Relaxed structures: Zn3La on amorphous SiO2

The learned potential PET-MAD made the oxide and the electrode by melting and quenching. DFT then relaxed the atoms toward forces of 0.1 eV/Å.

A periodic stack of oxide and electrode (La15O68Si34Zn44), relaxed in r2SCAN:
161
Lattice="10.5 0 0 0 10.5 0 0 0 26.2406" pbc="T T T"
Si 5.483 1.267 0.005
Si 2.27 7.462 0.149
O 4.067 1.995 0.16
O 6.487 7.915 0.218
O 1.816 5.907 0.332
O 8.904 9.147 0.342
O 8.431 3.361 0.508
Si 5.058 8.659 0.506
Si 2.836 2.655 0.937
Si 7.868 8.135 1.041
O 6.552 1.595 1.18
O 8.667 6.727 1.305
O 1.849 8.41 1.386
Si 7.94 2.292 1.667
O 2.05 1.527 1.772
O 3.413 3.774 1.95
O 9.061 1.141 1.975
O 4.844 8.752 2.115
O 7.432 8.633 2.519
Si 8.896 6.227 2.804
Si 1.622 8.896 2.931
O 0.083 9.498 2.875
O 9.927 4.936 3.045
O 7.627 3.023 3.1
Si 9.786 0.378 3.235
Si 5.984 8.921 3.246
Si 1.964 1.263 3.369
Si 3.671 3.699 3.545
O 2.458 10.201 3.507
O 7.521 5.947 3.629
O 5.144 3.144 3.838
O 2.072 7.596 3.809
O 6.133 10.445 3.777
O 0.421 1.375 3.854
O 9.775 7.118 3.916
O 2.723 2.485 4.132
O 3.482 5.204 4.087
O 8.727 0.129 4.411
Si 6.631 3.052 4.397
Si 10.323 5.67 4.486
O 5.681 7.987 4.511
Si 2.608 6.393 4.804
Si 7.217 0.231 4.966
O 1.232 5.519 5.162
Si 7.634 5.661 5.244
O 6.927 1.778 5.363
O 6.804 4.3 5.433
O 9.21 5.189 5.611
O 3.245 6.914 6.132
Si 6.091 8.186 6.141
O 7.049 9.592 6.096
O 7.335 6.928 6.194
La 9.969 3.314 7.408
La 3.901 7.517 8.209
La 8.527 7.642 8.653
Zn 9.841 0.282 8.849
Zn 1.271 9.229 8.769
Zn 1.639 1.483 9.012
Zn 7.72 1.67 9.075
Zn 7.606 4.22 9.245
Zn 5.943 10.231 9.184
La 4.706 2.814 9.251
Zn 1.68 4.007 9.667
Zn 3.433 10.374 9.744
Zn 9.885 5.038 9.881
Zn 5.706 5.682 9.914
Zn 1.22 6.709 9.965
Zn 10.136 2.394 10.315
Zn 6.15 8.069 10.558
Zn 8.112 10.212 10.607
Zn 3.347 5.467 10.788
Zn 7.794 5.999 11.254
Zn 3.523 8.175 11.286
Zn 2.632 1.629 11.458
La 0.684 9.646 11.588
Zn 6.398 3.881 11.721
Zn 8.222 2.148 11.907
Zn 10.024 6.59 11.907
La 5.466 0.174 12.227
Zn 8.084 8.337 12.281
Zn 3.966 3.607 12.54
Zn 1.973 6.695 12.688
La 0.726 3.683 12.928
Zn 8.707 0.15 13.282
La 5.443 6.543 13.308
Zn 8.263 4.645 13.351
Zn 2.755 8.854 13.887
La 6.352 2.439 14.604
Zn 7.253 9.124 14.619
La 2.946 1.522 14.682
Zn 2.872 5.292 14.684
La 10.108 7.526 14.719
Zn 0.385 10.475 14.668
Zn 4.84 9.584 15.239
Zn 9.21 3.336 15.389
Zn 8.659 0.517 15.821
Zn 3.663 7.396 15.926
Zn 7.373 5.1 16.024
Zn 1.131 4.177 16.134
Zn 6.54 7.389 16.252
Zn 0.231 1.703 16.659
Zn 6.536 10.3 16.999
Zn 9.643 5.345 17.081
Zn 1.548 6.481 17.111
Zn 4.908 1.736 17.298
La 2.335 9.939 17.38
Zn 2.43 2.671 17.542
La 4.67 5.026 17.545
La 9.125 8.439 17.656
Zn 5.017 8.391 17.874
La 7.96 2.422 18.128
O 2.965 0.073 19.492
Si 4.778 8.706 20.24
O 7.806 0.696 20.309
O 9.884 9.415 20.341
O 3.098 2.573 20.413
O 4.754 4.732 20.359
O 5.724 2.379 20.741
O 5.59 10.139 20.693
Si 2.794 0.994 20.758
O 5.616 7.288 20.757
Si 6.371 0.958 21.138
Si 4.392 3.277 21.075
Si 8.548 10 21.158
O 1.272 0.776 21.302
Si 5.219 5.916 21.451
O 3.698 8.734 21.552
Si 0.325 10.041 21.613
O 7.576 8.86 21.753
O 3.752 0.752 22.091
O 9.484 0.163 22.323
O 6.414 5.179 22.342
O 3.919 6.068 22.437
O 0.923 8.858 22.53
O 7.01 1.138 22.639
O 4.058 3.517 22.645
Si 3.986 9.771 22.764
Si 6.871 8.657 23.238
O 5.495 9.539 23.374
Si 3.759 4.864 23.527
O 6.383 7.216 23.71
Si 6.432 5.628 23.943
O 2.877 9.727 23.97
Si 7.481 1.694 24.095
O 8.384 3.041 24.053
Si 1.382 9.104 24.081
O 2.295 4.884 24.194
O 8.16 8.922 24.166
O 5.019 5.065 24.564
O 0.172 9.955 24.771
O 6.08 1.876 24.873
O 7.669 5.263 24.922
O 1.502 7.793 24.994
O 8.393 0.762 25.055
Si 9.09 9.822 25.12
O 10.259 4.639 25.233
Si 8.727 4.064 25.289
Si 1.368 4.72 25.535
O 3.861 7.753 26.144
O 1.777 3.301 26.165
O 5.198 10.169 26.176

A periodic stack of oxide and electrode (La15O68Si34Zn44), relaxed in r2SCAN:
161
Lattice="10.5 0 0 0 10.5 0 0 0 27.1753" pbc="T T T"
O 4.046 0.776 0.295
O 1.68 6.588 0.29
O 2.964 4.255 0.743
O 5.52 9.167 1.047
Si 6.894 8.354 1.294
O 10.265 8.231 1.357
Si 4.536 10.349 1.507
Si 0.795 7.005 1.606
O 8.022 9.424 1.758
O 0.004 5.613 1.929
O 1.946 2.009 2.044
O 3.185 9.648 2.064
O 10.253 0.293 2.21
Si 2.814 3.419 2.15
Si 9.53 9.327 2.329
O 6.699 7.142 2.353
O 5.36 0.759 2.562
Si 0.552 1.577 2.814
O 10.203 2.993 2.824
O 4.279 3.137 2.757
O 1.684 7.579 2.848
O 4.196 7.351 2.932
Si 0.318 4.494 3.063
Si 3.038 8.429 3.129
O 1.935 4.341 3.159
Si 5.053 1.973 3.595
Si 5.64 7.082 3.634
O 9.44 8.774 3.857
O 6.461 2.539 4.216
O 0.86 1.126 4.352
O 10.276 5.155 4.399
O 5.995 8.402 4.511
O 5.532 5.817 4.58
O 3.112 9.185 4.57
O 3.981 1.352 4.655
O 7.848 4.751 5.343
Si 3.682 10.453 5.444
Si 7.172 3.224 5.525
Si 9.23 8.691 5.474
Si 9.318 5.407 5.645
Si 0.796 0.57 5.861
O 9.388 7.053 5.922
O 7.815 9.252 6.02
O 10.434 9.679 6.048
Si 6.172 8.795 6.119
O 8.417 2.389 6.192
O 5.09 10.112 6.169
O 2.344 0.264 6.392
O 6.024 3.349 6.643
O 10.007 4.49 6.836
O 0.291 1.726 6.897
La 5.573 5.65 6.87
Si 9.592 2.848 7.358
Zn 5.434 8.251 8.604
La 6.6 2.085 8.661
La 0.381 6.163 8.678
Zn 7.893 7.328 9.021
La 1.519 0.276 9.157
Zn 3.684 6.31 9.244
Zn 7.6 5.009 9.391
Zn 7.315 9.705 9.629
Zn 9.489 3.144 9.784
Zn 2.385 4.053 9.784
Zn 4.794 10.374 10.022
Zn 3.83 2.132 10.213
Zn 9.605 8.708 10.202
Zn 5.075 4.382 10.344
Zn 8.987 0.742 10.549
Zn 3.56 8.422 10.617
Zn 1.259 8.181 11.188
Zn 0.837 2.378 11.376
Zn 7.436 3.715 11.412
Zn 2.736 6.026 11.56
La 6.328 7.288 11.57
La 10.036 5.486 11.888
Zn 6.543 0.003 12.008
Zn 5.542 2.345 12.104
Zn 0.27 10.33 12.132
Zn 3.073 3.533 12.336
La 3.253 0.291 12.791
Zn 8.63 9.13 12.908
Zn 3.722 7.553 13.309
La 8.516 1.866 13.652
Zn 0.921 3.016 13.912
La 5.651 4.805 14.074
Zn 2.36 5.304 14.118
Zn 8.244 6.759 14.107
Zn 0.7 0.45 14.64
La 0.665 7.91 14.607
Zn 5.426 1.589 14.732
Zn 9.996 4.849 14.898
Zn 3.212 2.763 15.083
La 6.205 8.938 15.137
Zn 3.833 6.99 15.737
Zn 2.88 10.03 15.799
Zn 9.246 10.436 16.238
Zn 7.995 5.627 16.294
Zn 7.16 1.285 16.543
Zn 1.51 4.329 16.501
Zn 1.421 1.631 16.69
Zn 3.969 4.582 16.828
Zn 6.418 3.671 16.876
Zn 8.638 8.024 17.115
Zn 10.366 6.228 17.314
La 9.348 3.144 17.602
La 4.397 1.451 17.714
Zn 2.374 6.563 17.673
Zn 3.888 8.77 17.721
Zn 6.753 9.676 17.915
La 5.942 6.51 18.238
La 0.871 9.336 18.179
O 0.252 3.532 19.922
O 2.671 2.589 20.74
O 6.263 6.102 20.95
O 5.101 1.42 21.008
Si 1.072 2.531 20.992
O 0.577 0.983 21.116
Si 10.362 4.587 21.188
O 8.741 4.687 21.169
O 0.284 8.779 21.174
Si 4.071 2.621 21.54
O 0.429 6.088 21.505
O 4.733 4.077 21.561
Si 7.734 5.84 21.715
O 8.591 7.204 21.798
Si 10.202 7.46 21.993
Si 0.436 10.173 22.078
O 0.613 3.539 22.221
Si 5.458 5.341 22.243
Si 5.069 0.749 22.533
O 4.353 9.807 22.683
O 9.545 10.189 22.935
O 3.99 1.937 23.027
O 6.921 5.19 23.002
O 1.74 10.039 23.023
O 4.403 6.034 23.214
O 6.455 0.813 23.359
O 10.361 7.862 23.584
Si 3.117 9.553 23.735
O 3.048 8 24.166
Si 9.423 9.093 24.175
O 0.21 2.061 24.518
O 8 8.388 24.472
Si 4.092 6.834 24.609
Si 6.61 0.92 24.994
O 5.494 7.511 25.076
O 3.441 10.404 25.057
O 8.102 1.482 25.352
O 9.882 10.045 25.427
Si 9.705 1.186 25.525
O 5.328 1.791 25.494
Si 6.773 8.387 25.557
O 3.418 5.826 25.697
O 6.391 9.96 25.652
O 2.622 2.22 25.83
Si 1.075 2.688 25.81
Si 3.86 1.193 25.944
O 1.187 4.304 26.027
O 10.497 1.875 26.819
Si 2.32 5.248 26.785
O 7.281 7.811 26.974

A periodic stack of oxide and electrode (La15O68Si34Zn44), relaxed in r2SCAN:
161
Lattice="10.5 0 0 0 10.5 0 0 0 27.0927" pbc="T T T"
Si 3.047 5.428 0.102
O 0.893 2.024 0.411
O 1.525 5.517 0.692
Si 1.624 9.533 0.705
Si 0.441 6.723 0.861
O 3.975 4.582 1.149
O 1.286 8.054 1.189
Si 4.074 2.947 1.251
O 6.476 8.536 1.431
O 1.709 0.061 1.941
Si 1.402 1.658 1.924
O 5.401 2.352 1.968
O 9.853 6.649 2.049
O 2.793 2.452 2.119
O 7.159 0.389 2.572
Si 6.948 9.271 2.792
O 0.245 1.982 3.006
Si 6.3 1.666 3.134
O 8.386 8.597 3.267
Si 9.496 7.386 3.459
O 5.607 9.123 3.729
O 7.191 2.848 3.814
O 0.45 7.69 4.21
O 8.777 6.254 4.348
O 5.444 1.048 4.381
Si 0.02 2.469 4.549
O 10.412 4.088 4.499
O 3.123 0.067 4.605
O 4.601 4.124 4.624
Si 4.702 10.104 4.694
O 2.373 5.703 4.895
O 1.341 1.977 5.32
O 9.091 2.001 5.271
Si 7.748 2.975 5.345
Si 9.547 5.206 5.309
Si 3.869 5.38 5.443
Si 1.326 6.905 5.39
O 4.597 6.778 5.724
Si 2.51 0.976 5.861
O 8.292 4.382 5.943
Si 4.76 3.176 5.981
O 4.716 9.349 6.133
O 0.132 6.069 6.179
O 2.298 7.888 6.237
O 3.817 1.924 6.293
O 6.353 2.743 6.283
Si 3.947 7.98 6.739
O 4.063 4.441 6.866
O 2 0.189 7.127
La 6.4 1.448 8.797
Zn 4.441 7.957 9.137
Zn 7.895 4.239 9.349
La 3.351 4.989 9.29
La 1.449 10.399 9.287
Zn 0.09 4.452 9.493
Zn 9.421 2.239 9.599
Zn 6.554 6.473 9.761
Zn 0.558 6.939 9.81
Zn 8.832 8.03 9.853
Zn 6.628 9.12 10.182
Zn 8.947 10.381 10.191
Zn 4.334 10.166 10.34
Zn 3.963 2.212 10.553
Zn 2.57 7.721 10.916
Zn 1.503 2.828 10.971
Zn 8.938 5.883 10.992
Zn 4.731 6.796 11.627
Zn 7.947 1.478 11.721
La 6.302 3.993 11.889
Zn 1.032 5.359 11.854
Zn 9.551 3.512 11.989
Zn 5.574 0.733 12.242
Zn 0.07 1.113 12.192
Zn 7.335 7.467 12.186
Zn 3.289 4.356 12.313
Zn 3.191 9.55 12.469
La 10.26 8.512 12.609
Zn 3.125 1.624 12.861
Zn 5.391 8.594 13.529
Zn 7.499 10.01 13.509
Zn 9.389 5.522 13.56
La 2.582 6.982 14.236
Zn 1.764 10.477 14.204
Zn 4.378 3.49 14.41
Zn 9.834 0.373 14.611
La 7.807 2.488 14.743
La 1.046 3.163 14.734
La 6.572 5.917 14.911
La 4.53 0.47 15.523
Zn 9.725 7.023 15.603
Zn 0.546 9.059 15.916
Zn 4.904 7.892 16.249
Zn 3.546 4.827 16.335
Zn 9.401 4.761 16.479
Zn 5.452 3.316 16.733
La 7.901 9.608 16.652
Zn 1.208 5.67 16.794
Zn 1.657 0.607 16.877
Zn 9.868 1.511 17.066
Zn 2.787 8.921 17.253
Zn 7.734 6.538 17.732
Zn 5.408 5.564 17.986
Zn 5.841 1.248 18.109
Zn 3.154 6.619 18.159
La 1.763 3.316 18.487
La 0.034 7.696 18.601
La 8.155 3.413 18.844
La 5.543 8.609 19.116
Si 9.122 0.054 19.311
O 6.372 2.321 19.965
O 10.324 3.267 20.072
O 0.108 9.891 20.212
O 8.471 0.941 20.665
Si 6.948 1.355 21.088
O 0.51 7.465 21.156
O 6.033 10.464 21.233
O 1.292 4.875 21.443
Si 0.162 3.653 21.565
Si 0.338 9.083 21.586
Si 1.218 6.332 22.131
O 4.34 8.878 22.378
O 9.461 9.18 22.391
O 0.82 2.467 22.486
O 9.425 4.278 22.462
O 2.672 6.902 22.518
O 1.678 9.335 22.509
O 6.858 2.067 22.586
Si 5.615 9.819 22.679
Si 2.933 8.414 23.046
O 6.894 8.949 23.174
O 0.322 6.215 23.481
Si 8.448 9.195 23.616
O 5.184 0.488 23.715
Si 9.876 4.948 23.89
Si 5.983 1.908 23.952
Si 1.051 2.525 24.097
O 8.54 0.137 24.316
O 5.017 3.146 24.343
O 2.612 2.532 24.436
O 8.917 8.064 24.629
O 3.084 8.391 24.65
O 0.283 3.849 24.66
O 8.684 5.477 24.835
O 0.494 1.26 24.905
O 6.825 1.74 25.324
Si 3.741 3.198 25.358
Si 7.931 0.655 25.725
Si 8.785 6.869 25.681
O 3.203 4.674 25.757
Si 3.729 8.333 26.137
O 5.312 8.58 26.065
Si 0.105 1.074 26.457
O 7.452 9.868 26.548
O 9.038 1.395 26.618
O 10.125 6.814 26.567
O 7.468 7.158 26.562
O 4.03 2.433 26.779
O 0.428 10.027 26.816
O 3.542 6.928 26.904
Si 6.668 8.522 26.933
O 3.036 9.504 27.007

A periodic stack of oxide and electrode (La15O68Si34Zn44), relaxed in r2SCAN:
161
Lattice="10.5 0 0 0 10.5 0 0 0 26.4392" pbc="T T T"
Si 7.453 4.146 0.07
O 3.741 9.016 0.116
O 6.147 5.096 0.177
O 0.204 2.971 0.517
Si 4.682 5.564 0.7
O 8.747 4.812 0.77
O 8.604 9.595 0.792
O 7.177 2.758 0.882
O 2.708 2.358 1.013
O 0.74 5.497 1.093
Si 10.179 4.293 1.29
O 4.695 6.983 1.511
Si 3.647 8.233 1.55
O 4.114 4.444 1.715
O 2.143 7.667 1.674
O 10.028 7.683 1.977
Si 3.707 2.938 2.145
Si 0.874 6.79 2.064
O 5.036 1.997 2.187
Si 9.302 9.113 2.157
Si 6.586 2.423 2.35
O 10.39 10.184 2.7
O 3.896 9.231 2.794
O 10.072 4.017 2.902
O 7.458 1.265 3.124
O 6.628 3.745 3.324
O 8.105 9.041 3.258
O 3.042 2.98 3.608
O 1.019 6.137 3.55
O 7.501 6.51 3.672
Si 0.193 4.87 4.135
Si 7.244 8.048 4.162
Si 0.303 10.491 4.249
O 1.214 1.306 4.284
O 5.761 8.536 4.412
Si 4.316 9.283 4.372
Si 8.047 1.187 4.653
O 4.514 0.33 4.869
Si 2.076 2.562 4.854
Si 6.839 3.603 4.928
O 9.38 0.364 4.992
O 0.849 9.179 4.966
O 8.205 2.73 5.125
O 1.114 3.921 5.07
O 9.568 5.48 5.144
Si 8.084 6.097 5.169
O 3.303 8.57 5.373
O 5.626 2.728 5.548
O 6.967 0.467 5.659
O 7.024 4.998 5.72
O 7.944 7.686 5.671
Si 5.454 1.133 5.924
Si 1.784 8.288 6.11
O 2.706 2.266 6.273
O 5.125 1.067 7.476
La 1.44 5.424 7.481
La 8.558 9.653 7.626
La 2.833 0.98 8.232
Zn 9.246 2.151 8.527
Zn 1.06 8.798 8.496
Zn 9.618 6.993 8.746
La 6.221 3 8.865
Zn 8.981 4.645 8.923
Zn 4.516 5.926 8.938
Zn 7.089 6.468 9.421
Zn 0.18 0.443 9.709
Zn 0.805 2.958 9.81
Zn 2.565 7.304 9.85
Zn 4.834 8.343 10.041
Zn 2.961 4.246 10.136
Zn 8.147 0.719 10.373
Zn 0.434 5.396 10.462
Zn 7.239 8.76 10.537
Zn 4.277 2.265 11.021
Zn 5.586 0.173 11.136
Zn 9.035 3.124 11.064
La 10.136 8.381 11.358
Zn 8.345 5.58 11.491
Zn 6.809 2.49 11.873
La 5.128 5.739 11.921
Zn 2.061 2.475 12.004
La 2.686 9.846 12
Zn 2.113 6.327 12.083
Zn 10.316 1.155 12.182
Zn 7.774 10.352 12.745
La 0.128 4.505 13.624
Zn 7.405 4.327 13.755
Zn 8.62 2.097 13.928
Zn 5.213 9.853 13.881
La 7.453 7.531 14.015
La 4.478 2.496 14.147
Zn 1.666 7.614 14.17
Zn 1.375 1.629 14.38
Zn 2.966 5.393 14.478
Zn 4.266 7.631 14.707
La 10.075 9.691 14.97
Zn 7.107 0.593 15.127
Zn 5.529 5.268 15.149
Zn 2.849 10.112 15.162
Zn 10.062 2.506 16.096
Zn 1.91 3.589 16.09
Zn 8.964 5.651 16.078
Zn 0.969 6.098 16.274
Zn 5.102 0.565 16.578
Zn 2.022 8.334 16.798
Zn 6.792 6.882 16.92
La 7.175 3.311 17.024
Zn 7.024 9.364 16.966
Zn 3.991 2.642 17.174
Zn 4.507 8.725 17.224
Zn 8.919 0.591 17.31
La 3.81 5.729 17.503
La 1.638 0.866 17.974
La 9.651 7.977 18.019
O 5.412 4.517 19.087
Si 4.202 3.14 19.63
O 7.786 3.571 20.012
O 2.759 3.819 20.198
O 1.395 1.506 20.258
Si 6.326 4.251 20.436
O 10.457 3.683 20.592
Si 1.472 2.997 20.833
O 0.034 9.396 20.762
O 9.165 1.384 20.905
Si 9.024 3.009 20.958
O 5.259 3.157 21.004
O 8.67 7.339 21.131
O 6.602 5.625 21.265
Si 10.02 0.255 21.674
Si 9.705 8.396 21.818
Si 7.519 6.646 22.117
O 1.662 3.105 22.457
O 8.519 3.356 22.462
O 8.987 9.703 22.488
O 6.745 7.902 22.787
O 0.459 0.79 22.895
O 0.104 7.567 22.875
O 8.258 5.834 23.296
O 2.404 5.367 23.465
Si 1.452 4.075 23.705
Si 8.777 4.352 23.707
O 10.372 4.403 23.965
Si 6.362 8.746 24.118
O 4.975 9.652 24.052
O 3.343 7.671 24.204
Si 0.615 0.315 24.45
Si 0.388 7.921 24.448
O 1.206 9.317 24.463
Si 2.687 6.31 24.74
O 7.441 9.69 24.805
O 7.892 3.858 24.971
O 2.018 3.582 25.142
Si 4.31 8.581 25.106
O 9.677 0.341 25.183
O 1.201 6.778 25.226
O 9.498 8.162 25.232
O 5.734 7.74 25.264
O 1.565 1.159 25.42
Si 8.795 9.574 25.633
O 3.629 5.721 25.909
Si 1.62 2.517 26.282

A periodic stack of oxide and electrode (La15O68Si34Zn44), relaxed in r2SCAN:
161
Lattice="10.5 0 0 0 10.5 0 0 0 26.1934" pbc="T T T"
O 1.824 6.308 0.035
O 5.334 4.263 0.068
Si 0.309 0.145 0.172
O 1.046 1.524 0.699
Si 0.153 2.895 0.799
Si 0.48 5.852 0.788
O 7.251 9.574 0.834
O 4.362 8.157 1.1
O 0.793 4.314 1.236
O 0.45 9.488 1.297
Si 5.232 5.03 1.488
O 6.478 6.136 1.627
O 3.812 5.739 1.826
O 9.497 2.604 1.912
O 0.11 6.906 1.971
Si 3.746 7.315 2.34
Si 0.734 8.346 2.429
Si 7.161 9.861 2.425
O 5.818 0.3 2.578
O 2.294 7.974 2.662
O 5.836 4.165 2.767
O 8.604 0.023 2.851
O 8.508 4.798 2.863
Si 7.001 5.335 2.977
Si 9.229 3.431 3.272
O 6.938 8.641 3.47
O 4.625 7.384 3.67
O 0.04 8.992 3.773
Si 5.101 0.587 3.992
O 0.15 3.722 4.023
Si 9.752 10.408 4.006
O 0.416 1.105 4.093
O 3.882 1.68 4.083
O 6.879 6.196 4.307
O 8.356 2.605 4.362
Si 6.058 7.62 4.423
O 4.5 9.812 4.795
O 6.294 1.16 4.931
Si 0.621 2.491 4.963
O 8.963 0.194 5.423
O 2.07 2.877 5.546
Si 3.412 1.982 5.626
Si 8.614 1.766 5.749
O 5.924 7.852 5.987
O 10.075 2.413 6.26
O 2.964 0.61 6.422
O 4.717 2.58 6.427
Si 5.984 1.519 6.492
Si 4.134 9.772 6.457
O 7.489 2.026 6.894
O 5.436 0.163 7.178
La 5.083 7.254 8.02
La 10.367 4.456 8.465
La 1.702 0.11 8.741
Zn 1.843 7.007 9.36
Zn 3.009 4.821 9.534
Zn 9.883 7.567 9.5
Zn 5.519 4.39 9.559
Zn 7.802 6.112 9.623
Zn 7.431 8.843 9.65
Zn 3.924 2.249 9.844
Zn 5.28 0.01 9.972
Zn 3.415 8.753 10.25
Zn 9.864 1.991 10.334
Zn 7.902 3.654 10.255
Zn 1.624 2.785 10.383
Zn 7.6 0.931 10.458
Zn 9.495 9.9 10.469
Zn 5.625 8.198 11.168
Zn 1.12 8.776 11.182
Zn 5.882 2.398 11.323
Zn 3.388 6.536 11.582
Zn 8.411 7.711 11.725
La 0.222 5.455 11.831
Zn 3.431 3.777 12.023
Zn 0.172 0.499 12.383
La 6.188 5.536 12.367
La 3.396 0.445 12.473
Zn 1.295 2.68 13.108
La 8.451 2.922 13.181
Zn 2.07 7.825 13.341
Zn 10.166 8.688 13.501
Zn 4.603 7.996 13.598
La 7.15 9.883 13.553
Zn 5.163 2.778 13.884
Zn 8.615 6.401 14.022
Zn 0.273 4.214 14.712
Zn 0.473 6.781 15.005
La 3.35 5.313 15.072
Zn 2.74 2.109 15.237
Zn 4.846 0.702 15.311
Zn 2.548 9.441 15.256
Zn 6.387 4.419 15.394
Zn 6.457 6.95 15.36
La 10.342 0.796 15.581
Zn 7.25 2.028 15.863
Zn 8.852 8.174 15.929
Zn 5.074 8.909 15.971
Zn 7.589 10.193 16.646
Zn 4.862 2.814 16.693
Zn 1.252 3.425 16.888
La 8.938 5.041 16.975
Zn 0.778 8.408 17.028
Zn 3.193 7.805 17.22
Si 1.425 5.931 17.444
Zn 5.62 0.538 17.844
La 2.632 0.566 18.124
Zn 9.457 9.587 18.296
La 6.381 7.874 18.431
La 3.761 4.514 19.012
O 7.968 4.106 19.055
O 1.829 5.997 19.233
La 8.32 1.784 19.394
O 2.37 2.676 19.588
O 5.882 5.718 19.627
Si 7.051 4.766 20.209
O 10.27 2.127 20.411
O 1.82 0.47 20.643
Si 1.332 2.123 20.705
Si 1.53 6.574 20.704
O 1.942 8.157 20.835
Si 8.983 9.46 20.857
O 6.366 3.482 21.025
O 0 6.381 21.169
O 8.001 5.464 21.305
O 8.363 7.993 21.336
O 2.527 5.517 21.521
Si 1.462 9.597 21.471
O 7.96 0.083 21.64
Si 9.026 6.586 21.815
O 10.377 9.537 21.752
O 1.593 2.995 22.1
O 4.076 3.498 22.257
Si 5.64 3.091 22.442
Si 2.611 4.193 22.497
O 6.06 1.535 22.71
O 2.281 9.814 22.84
Si 7.45 0.725 23.053
O 9.164 6.413 23.405
O 8.589 1.771 23.589
O 6.107 3.939 23.714
O 2.354 4.846 23.975
O 1.73 7.545 23.989
Si 2.062 9.136 24.273
O 7.264 10.212 24.299
Si 2.45 6.279 24.746
Si 8.679 6.459 24.94
O 3.998 6.672 25.006
O 0.92 9.985 25.027
O 3.418 9.234 25.137
Si 8.803 2.042 25.176
Si 6.596 4.111 25.236
O 7.42 5.492 25.2
O 5.901 8.309 25.168
O 8.449 8.02 25.299
O 10.007 3.075 25.504
Si 7.259 9.091 25.486
O 7.437 2.781 25.691
Si 4.424 8.091 25.687
O 9.292 0.658 25.945
O 9.821 5.877 25.892

A periodic stack of oxide and electrode (La15O68Si34Zn44), relaxed in r2SCAN:
161
Lattice="10.5 0 0 0 10.5 0 0 0 25.1048" pbc="T T T"
O 8.966 2.897 0.542
Si 6.571 5.11 0.489
Si 3.826 6.191 0.528
O 5.403 9.91 0.738
O 2.994 4.815 0.831
Si 4.12 0.416 0.94
O 7.958 10.095 0.9
O 5.322 5.934 1.04
Si 0.312 7.354 0.975
O 9.186 7.423 1.016
O 0.673 5.781 1.092
O 0.926 3.075 1.304
O 2.804 10.04 1.281
O 3.29 7.439 1.365
Si 1.586 4.551 1.589
O 7.746 5.157 1.605
Si 9.939 2.561 1.787
Si 8.411 6.527 2.121
O 1.03 8.271 2.136
Si 2.611 8.681 2.107
O 9.779 0.974 2.214
O 4.27 1.495 2.159
Si 8.297 0.243 2.345
O 7.347 1.515 2.671
O 7.213 7.358 2.804
O 9.488 3.501 3.022
O 1.713 4.571 3.209
O 9.598 6.303 3.188
O 5.703 3.418 3.38
O 3.401 8.98 3.522
Si 4.516 2.251 3.572
O 7.999 9.696 3.583
Si 6.826 2.325 3.959
O 3.478 6.477 3.971
Si 7.349 8.28 4.119
O 3.141 2.666 4.317
Si 4.162 7.902 4.476
O 5.559 1.446 4.626
Si 9.488 3.538 4.643
Si 1.911 3.709 4.573
O 5.759 8.252 4.673
Si 9.698 6.508 4.779
O 8.044 2.761 4.956
O 0.505 2.983 5.001
O 0.766 6.919 5.127
O 8.498 7.602 5.118
Si 2.344 6.422 5.216
O 9.371 5.008 5.325
O 2.325 4.858 5.667
O 3.264 7.688 5.92
La 5.545 2.974 7.623
La 4.23 8.06 8.263
Zn 8.374 1.803 8.479
Zn 6.246 10.464 8.507
Zn 8.807 4.638 8.628
Zn 6.698 5.955 8.76
Zn 0.175 3.006 8.992
Zn 0.285 0.482 9.14
Zn 2.692 2.85 9.122
Zn 1.558 5.147 9.138
La 10.133 7.727 9.137
Zn 4.12 5.12 9.308
Zn 3.964 0.665 9.593
Zn 8.431 10.163 9.782
Zn 6.822 8.318 9.877
Zn 2.144 9.491 10.035
Zn 7.121 3.615 10.08
Zn 2.606 6.942 10.549
Zn 6.491 1.19 10.672
Zn 4.659 2.899 10.812
Zn 9.19 2.008 10.934
Zn 2.774 4.44 11.515
La 10.056 4.863 11.599
Zn 8.479 7.623 11.653
La 5.904 5.954 11.75
La 1.687 1.408 11.965
Zn 0.915 8.515 12.163
La 4.505 9.348 12.194
Zn 7.151 2.892 12.501
La 8.384 10.294 12.841
Zn 2.226 6.406 13.099
Zn 9.811 2.377 13.779
Zn 1.326 4.087 14.027
Zn 6.84 7.907 14.001
La 4.432 3.76 14.093
Zn 0.497 10.408 14.401
Zn 8.054 4.06 14.473
La 9.805 6.777 14.506
Zn 4.271 6.92 14.471
Zn 2.205 8.566 14.572
Zn 6.853 1.734 14.732
Zn 6.54 5.828 15.352
Zn 1.337 1.979 15.567
Zn 7.084 9.925 15.597
Zn 2.271 5.888 15.842
La 4.073 0.517 15.876
Zn 9.435 9.215 16.102
Zn 5.477 8.211 16.166
Zn 0.298 4.284 16.428
Zn 6.332 3.51 16.466
Zn 2.838 3.552 16.649
Zn 1.234 9.839 16.766
Zn 3.098 8.111 16.931
La 8.903 1.629 17.032
Zn 8.457 4.994 16.953
Zn 7.795 7.61 17.034
La 4.872 5.638 17.944
La 0.358 7 18.124
O 7.339 0.751 18.916
La 5.884 9.42 18.991
O 9.469 1.867 19.643
Si 8.21 7.591 19.581
O 1.841 1.941 19.843
O 6.53 6.873 19.827
Si 7.928 1.493 20.199
O 4.532 2.463 20.16
O 1.425 5.846 20.378
Si 0.338 2.031 20.485
O 7.137 2.887 20.48
Si 3.099 2.19 20.864
O 5.395 4.852 20.854
O 7.899 8.678 20.934
Si 5.676 3.25 21.027
O 0.19 3.52 21.175
O 5.654 9.949 21.224
Si 6.314 6.15 21.262
O 0.335 0.815 21.529
Si 1.409 4.529 21.459
O 7.951 0.666 21.6
O 2.734 3.621 21.577
O 3.163 7.388 21.639
Si 1.659 6.859 21.696
O 3.288 1.006 21.937
O 7.704 5.585 21.871
Si 7.1 9.761 21.875
O 0.684 8.095 21.989
O 5.607 7.179 22.302
O 5.457 2.865 22.595
O 1.406 5.582 22.713
Si 4.176 7.675 22.878
Si 0.253 0.593 23.11
Si 3.229 0.197 23.332
O 7.9 2.959 23.265
Si 8.423 5.841 23.302
O 9.079 7.29 23.274
Si 10.298 8.306 23.35
O 3.93 9.22 23.326
O 9.775 9.838 23.426
O 7.004 9.451 23.519
O 1.659 0.066 23.676
O 10.373 2.046 23.713
O 9.546 4.73 23.749
Si 6.433 2.678 23.866
Si 9.264 3.159 24.08
O 3.813 6.652 24.083
O 7.195 5.889 24.337
O 6.512 1.246 24.523
O 3.838 1.066 24.577
O 0.733 7.939 24.629
Si 6.74 10.221 24.926
O 6.067 3.669 25.093
